Relaxed structures: Im-3m W(111) on Pnma Sb2S3(100)

5 cells of W(111) on 2 of Sb2S3(100), with [1-21] along [010]; the film is strained by +0.5% and −0.8% in the plane and +0.3% along its normal. The learned potential PET-MAD placed the film on the substrate, for up to three pairs of terminations. DFT then relaxed up to 6 Å on each side of the interface, with the rest of the substrate held and the rest of the film rigid, and the same atoms of each slab alone.

The strained slab of Im-3m W(111) alone (W65), relaxed in r2SCAN+rVV10:
65
Lattice="-7.6777 0 0 -3.8389 -11.2201 0 0 0 24" pbc="T T F"
W -5.535 -9.919 6.771
W -9.374 -7.675 6.771
W -5.535 -5.431 6.771
W -1.696 -3.187 6.771
W -5.535 -0.943 6.771
W -8.097 -9.919 7.497
W -4.259 -7.675 7.497
W -8.097 -5.431 7.497
W -4.259 -3.187 7.497
W -0.42 -0.943 7.497
W -10.659 -9.92 8.222
W -6.82 -7.676 8.222
W -2.982 -5.432 8.222
W -6.82 -3.188 8.222
W -2.982 -0.944 8.222
W -5.541 -9.92 9.258
W -9.38 -7.676 9.258
W -5.541 -5.432 9.258
W -1.702 -3.188 9.258
W -5.541 -0.944 9.258
W -8.1 -9.917 10.144
W -4.261 -7.673 10.144
W -8.1 -5.429 10.144
W -4.261 -3.185 10.144
W -0.422 -0.941 10.144
W -10.657 -9.917 11.065
W -6.818 -7.673 11.065
W -2.979 -5.429 11.065
W -6.818 -3.185 11.065
W -2.979 -0.941 11.065
W -5.538 -9.914 11.997
W -9.377 -7.67 11.997
W -5.538 -5.426 11.997
W -1.699 -3.182 11.997
W -5.538 -0.938 11.997
W -8.096 -9.915 12.919
W -4.257 -7.671 12.919
W -8.096 -5.427 12.919
W -4.257 -3.183 12.919
W -0.418 -0.939 12.919
W -10.654 -9.916 13.831
W -6.816 -7.673 13.831
W -2.977 -5.428 13.831
W -6.816 -3.184 13.831
W -2.977 -0.94 13.831
W -5.536 -9.917 14.748
W -9.375 -7.673 14.748
W -5.536 -5.429 14.748
W -1.697 -3.185 14.748
W -5.536 -0.941 14.748
W -8.095 -9.919 15.718
W -4.257 -7.675 15.718
W -8.095 -5.431 15.718
W -4.257 -3.187 15.718
W -0.418 -0.943 15.718
W -10.651 -9.921 16.508
W -6.812 -7.677 16.508
W -2.974 -5.433 16.508
W -6.812 -3.189 16.508
W -2.974 -0.945 16.508
W -5.539 -9.919 17.239
W -9.377 -7.675 17.239
W -5.539 -5.431 17.239
W -1.7 -3.187 17.239
W -5.539 -0.943 17.239
